Relaxed structures from a DFT study of Ta on Zr's site in HfZrO4 (P-1)

They can include metastable forms and reference structures, such as a clean host or a free molecule. Learned potentials proposed many of the starting structures, and made any amorphous part.

A periodic cell (Hf12O48TaZr11, charge -1, net moment 2 μB), relaxed in HSE06:
72
Lattice="-6.0065 5.1987 -5.2178 -6.0416 -5.2094 -5.2139 -3.3502 0.0228 10.493" pbc="T T T"
O -8.571 -0.889 -7.007
Ta -10.335 0.217 -6.747
Hf -7.391 -2.381 -6.301
Hf -7.388 2.799 -6.289
O -9.075 1.751 -5.999
O -10.915 -1.317 -5.262
O -6.281 -3.944 -5.118
O -11.439 1.283 -5.074
O -6.255 1.258 -5.088
O -8.101 -1.752 -4.385
O -8.098 3.471 -4.401
Hf -9.847 -2.812 -4.104
Hf -9.806 2.355 -4.138
Zr -12.045 -0.22 -3.673
Zr -6.928 -0.231 -3.679
O -8.624 0.875 -3.368
O -10.476 -1.346 -2.672
O -5.342 -1.345 -2.716
O -5.331 3.832 -2.714
O -5.935 -3.847 -2.534
O -10.941 1.333 -2.453
O -5.814 1.343 -2.468
O -12.802 -0.884 -1.774
O -7.651 -0.882 -1.774
O -2.52 -0.861 -1.805
O -7.665 4.315 -1.8
Zr -14.517 0.227 -1.472
Zr -9.357 0.223 -1.47
Zr -4.244 0.221 -1.499
Hf -6.459 -2.413 -1.071
Hf -6.438 2.856 -1.058
O -8.217 -3.473 -0.772
O -8.175 1.733 -0.757
O -3.062 1.729 -0.79
O -10.048 -1.26 -0.064
O -4.91 -1.271 -0.101
O -5.375 1.262 0.146
O -10.502 1.279 0.17
O -7.236 -1.716 0.829
O -7.224 3.507 0.823
O -12.369 -1.709 0.851
Hf -8.95 -2.809 1.123
Hf -8.928 2.397 1.125
Zr -6.036 -0.228 1.543
Zr -0.892 -0.212 1.535
Zr -11.194 -0.202 1.605
O -2.643 0.857 1.813
O -7.763 -4.308 1.854
O -12.906 0.902 1.891
O -7.747 0.895 1.855
O -4.475 -1.353 2.512
O -9.602 -1.33 2.543
O -9.58 3.874 2.529
O -10.079 -3.838 2.772
O -10.057 1.36 2.784
O -4.938 1.356 2.762
O -6.78 -0.88 3.451
Zr -3.352 0.225 3.714
Zr -8.486 0.236 3.754
Hf -5.59 -2.382 4.171
Hf -5.572 2.835 4.179
O -7.303 -3.48 4.477
O -7.291 1.735 4.471
O -4.026 -1.26 5.13
O -9.15 -1.253 5.158
O -9.129 3.949 5.16
O -4.484 1.283 5.377
O -6.338 -1.713 6.067
Hf -8.071 -2.808 6.366
Hf -8.047 2.405 6.367
Zr -5.152 -0.205 6.783
O -6.861 0.899 7.082

A periodic cell (Hf12O48TaZr11, charge +1), relaxed in DD-RSH-CAM:
72
Lattice="-6.0065 5.1987 -5.2178 -6.0416 -5.2094 -5.2139 -3.3502 0.0228 10.493" pbc="T T T"
O -8.658 -0.872 -7.009
Ta -10.254 0.238 -6.721
Hf -7.377 -2.395 -6.29
Hf -7.335 2.807 -6.318
O -9.091 1.622 -6.024
O -10.895 -1.202 -5.399
O -6.265 -3.926 -5.063
O -11.335 1.244 -5.109
O -6.246 1.27 -5.095
O -8.118 3.475 -4.457
O -8.121 -1.702 -4.432
Hf -9.812 -2.823 -4.102
Hf -9.823 2.393 -4.097
Zr -12.065 -0.211 -3.663
Zr -6.93 -0.215 -3.693
O -8.62 0.911 -3.372
O -5.378 -1.355 -2.724
O -10.501 -1.339 -2.728
O -5.295 3.914 -2.716
O -10.933 1.353 -2.459
O -5.787 1.363 -2.477
O -5.755 -3.904 -2.407
O -12.803 -0.898 -1.792
O -7.676 -0.893 -1.812
O -2.549 -0.928 -1.834
O -7.655 4.287 -1.839
Zr -14.489 0.232 -1.46
Zr -9.361 0.23 -1.49
Zr -4.224 0.222 -1.508
Hf -6.493 -2.369 -1.055
Hf -6.455 2.823 -1.077
O -3.027 1.704 -0.766
O -8.174 -3.504 -0.735
O -8.162 1.716 -0.75
O -10.045 -1.262 -0.092
O -4.919 -1.27 -0.106
O -5.342 1.298 0.149
O -10.485 1.278 0.173
O -12.361 -1.686 0.835
O -7.234 -1.698 0.81
O -7.181 3.505 0.793
Hf -8.946 -2.809 1.131
Hf -8.91 2.4 1.12
Zr -0.915 -0.234 1.516
Zr -11.167 -0.203 1.557
Zr -6.037 -0.206 1.552
O -7.736 -4.282 1.883
O -7.729 0.914 1.876
O -2.575 0.918 1.856
O -12.898 0.887 1.959
O -9.666 -1.326 2.541
O -4.469 -1.334 2.508
O -9.58 3.867 2.536
O -10.049 -3.851 2.804
O -10.049 1.349 2.783
O -4.894 1.346 2.771
O -6.79 -0.899 3.424
Zr -3.335 0.229 3.735
Zr -8.468 0.241 3.756
Hf -5.588 -2.372 4.173
Hf -5.564 2.828 4.166
O -7.279 -3.505 4.525
O -7.271 1.721 4.497
O -9.154 -1.257 5.147
O -4.022 -1.26 5.13
O -9.147 3.947 5.151
O -4.456 1.286 5.391
O -6.339 -1.7 6.052
Hf -8.048 -2.781 6.364
Hf -8.017 2.407 6.361
Zr -5.139 -0.206 6.786
O -6.831 0.916 7.112

A periodic cell (Hf12O48TaZr11, net moment 1 μB), relaxed in DD-RSH-CAM:
72
Lattice="-6.0065 5.1987 -5.2178 -6.0416 -5.2094 -5.2139 -3.3502 0.0228 10.493" pbc="T T T"
O -8.604 -0.926 -7.036
Ta -10.267 0.231 -6.74
Hf -7.38 -2.388 -6.305
Hf -7.36 2.805 -6.304
O -9.078 1.676 -5.982
O -10.883 -1.268 -5.327
O -6.262 -3.936 -5.09
O -11.36 1.266 -5.086
O -6.241 1.266 -5.085
O -8.108 -1.718 -4.422
O -8.112 3.487 -4.439
Hf -9.826 -2.814 -4.103
Hf -9.812 2.385 -4.103
Zr -12.046 -0.213 -3.669
Zr -6.926 -0.221 -3.686
O -8.613 0.903 -3.359
O -10.491 -1.338 -2.703
O -5.365 -1.344 -2.726
O -5.317 3.887 -2.726
O -5.821 -3.867 -2.478
O -5.786 1.362 -2.468
O -10.927 1.348 -2.449
O -12.806 -0.9 -1.796
O -7.67 -0.895 -1.803
O -2.545 -0.912 -1.831
O -7.66 4.298 -1.828
Zr -14.495 0.228 -1.469
Zr -9.353 0.234 -1.478
Zr -4.231 0.227 -1.505
Hf -6.477 -2.385 -1.069
Hf -6.436 2.849 -1.072
O -3.026 1.692 -0.759
O -8.181 -3.497 -0.741
O -8.156 1.723 -0.743
O -10.046 -1.263 -0.086
O -4.918 -1.266 -0.11
O -10.482 1.281 0.179
O -5.349 1.286 0.153
O -12.365 -1.689 0.824
O -7.231 -1.698 0.807
O -7.199 3.521 0.793
Hf -8.939 -2.807 1.129
Hf -8.913 2.4 1.124
Zr -6.034 -0.211 1.548
Zr -0.897 -0.215 1.528
Zr -11.172 -0.214 1.585
O -2.592 0.906 1.85
O -7.734 -4.284 1.875
O -12.908 0.886 1.922
O -7.726 0.917 1.875
O -9.624 -1.329 2.534
O -4.475 -1.332 2.508
O -9.583 3.872 2.526
O -10.05 -3.85 2.786
O -10.047 1.352 2.79
O -4.905 1.353 2.771
O -6.788 -0.895 3.429
Zr -3.339 0.232 3.722
Zr -8.473 0.242 3.753
Hf -5.588 -2.376 4.17
Hf -5.566 2.835 4.167
O -7.282 -3.499 4.508
O -7.272 1.719 4.496
O -9.151 -1.254 5.145
O -4.025 -1.259 5.126
O -9.144 3.947 5.147
O -4.457 1.285 5.388
O -6.338 -1.703 6.05
Hf -8.06 -2.791 6.362
Hf -8.028 2.412 6.368
Zr -5.142 -0.208 6.786
O -6.832 0.919 7.106

A periodic cell (Hf12O48TaZr11, charge -1, net moment 2 μB), relaxed in DD-RSH-CAM:
72
Lattice="-6.0065 5.1987 -5.2178 -6.0416 -5.2094 -5.2139 -3.3502 0.0228 10.493" pbc="T T T"
O -8.574 -0.915 -7.036
Ta -10.322 0.209 -6.746
Hf -7.391 -2.384 -6.302
Hf -7.391 2.801 -6.288
O -9.057 1.736 -5.972
O -10.936 -1.326 -5.265
O -6.267 -3.944 -5.11
O -11.427 1.285 -5.063
O -6.243 1.261 -5.078
O -8.114 -1.731 -4.408
O -8.11 3.497 -4.42
Hf -9.846 -2.811 -4.104
Hf -9.8 2.36 -4.138
Zr -12.052 -0.221 -3.674
Zr -6.933 -0.233 -3.681
O -8.611 0.896 -3.346
O -10.493 -1.342 -2.681
O -5.356 -1.343 -2.724
O -5.356 3.833 -2.722
O -5.92 -3.846 -2.529
O -5.799 1.338 -2.458
O -10.926 1.33 -2.445
O -12.818 -0.905 -1.797
O -7.668 -0.905 -1.8
O -2.537 -0.883 -1.829
O -7.679 4.296 -1.819
Zr -14.512 0.228 -1.469
Zr -9.353 0.221 -1.47
Zr -4.238 0.22 -1.497
Hf -6.464 -2.415 -1.071
Hf -6.449 2.851 -1.059
O -3.049 1.707 -0.768
O -8.203 -3.496 -0.749
O -8.163 1.709 -0.735
O -10.058 -1.264 -0.074
O -4.923 -1.273 -0.112
O -10.489 1.282 0.177
O -5.363 1.262 0.154
O -12.382 -1.688 0.829
O -7.249 -1.695 0.807
O -7.242 3.53 0.8
Hf -8.946 -2.809 1.124
Hf -8.926 2.397 1.126
Zr -6.041 -0.229 1.54
Zr -0.898 -0.206 1.536
Zr -11.197 -0.202 1.602
O -2.627 0.881 1.839
O -7.747 -4.288 1.877
O -12.882 0.928 1.906
O -7.731 0.916 1.879
O -9.612 -1.328 2.533
O -4.49 -1.348 2.504
O -9.594 3.878 2.521
O -10.064 -3.842 2.78
O -10.041 1.357 2.794
O -4.923 1.353 2.772
O -6.796 -0.9 3.427
Zr -3.348 0.226 3.718
Zr -8.481 0.236 3.757
Hf -5.594 -2.381 4.17
Hf -5.576 2.835 4.178
O -7.29 -3.499 4.495
O -7.278 1.714 4.493
O -9.162 -1.255 5.15
O -4.038 -1.262 5.121
O -9.142 3.948 5.153
O -4.473 1.285 5.387
O -6.353 -1.689 6.043
Hf -8.066 -2.81 6.366
Hf -8.044 2.405 6.368
Zr -5.158 -0.205 6.781
O -6.845 0.922 7.108
